Relaxed surfaces of Ga2Ti3O8 (R-3m)

Miller indices refer to the conventional cell with roughly a = 5.9 Å, c = 33.2 Å. A slab's termination, or an adsorbate's site, needn't be the most stable one. Unless it was free, the lattice is the bulk crystal's, which may come from another functional.

A (10-14) slab (12 Ga, 48 O and 18 Ti atoms, net moment 2 μB), relaxed in r2SCAN:
78
Lattice="5.8834 0 0 0 12.7291 0 0 0 28.6948" pbc="T T F"
Ga 2.942 12.418 7.702
O 2.942 3.052 8.274
O 0 3.187 8.327
O 1.416 0.772 8.843
O 4.468 0.772 8.843
Ti 1.469 2.65 9.238
Ti 4.415 2.65 9.238
O 2.942 10.925 9.393
O 0 11.01 9.42
O 1.413 8.577 9.734
O 4.47 8.577 9.734
Ti 0 0.121 9.823
Ga 0 7.475 9.879
O 1.51 4.253 10.428
O 4.373 4.253 10.428
Ti 1.538 10.204 10.393
Ti 4.345 10.204 10.393
O 0 1.955 10.7
O 2.942 2.06 10.799
Ga 0 5.307 10.781
O 1.334 12.256 11.348
O 4.55 12.256 11.348
Ga 2.942 0.41 11.703
Ti 2.942 3.843 11.659
O 0 9.964 11.785
O 2.942 9.953 11.767
Ga 0 2.387 12.5
O 2.942 5.508 12.623
O 0 5.585 12.647
Ti 0 11.5 12.738
O 1.501 3.348 12.978
O 4.383 3.348 12.978
O 2.942 0.74 13.536
O 0 0.813 13.521
Ga 2.942 10.087 13.653
Ti 1.49 5.104 13.863
Ti 4.394 5.104 13.863
O 1.44 11.253 13.937
O 4.443 11.253 13.937
Ti 1.49 0.335 14.832
Ti 4.394 0.335 14.832
O 1.44 6.915 14.758
O 4.443 6.915 14.758
Ga 2.942 8.08 15.042
O 0 4.626 15.174
O 2.942 4.698 15.158
O 1.501 2.091 15.717
O 4.383 2.091 15.717
Ti 0 6.668 15.956
O 0 12.583 16.047
O 2.942 12.66 16.072
Ga 0 3.051 16.195
O 0 8.204 16.91
O 2.942 8.215 16.928
Ti 2.942 1.596 17.036
Ga 2.942 5.029 16.991
O 1.334 5.912 17.346
O 4.55 5.912 17.346
Ga 0 0.132 17.914
O 2.942 3.379 17.896
O 0 3.484 17.995
O 1.51 1.186 18.267
O 4.373 1.186 18.267
Ti 1.538 7.964 18.302
Ti 4.345 7.964 18.302
Ga 0 10.692 18.816
Ti 0 5.318 18.872
O 1.413 9.591 18.961
O 4.47 9.591 18.961
O 0 7.158 19.274
O 2.942 7.243 19.302
Ti 1.469 2.788 19.456
Ti 4.415 2.788 19.456
O 1.416 4.666 19.852
O 4.468 4.666 19.852
O 0 2.251 20.368
O 2.942 2.386 20.421
Ga 2.942 5.75 20.993
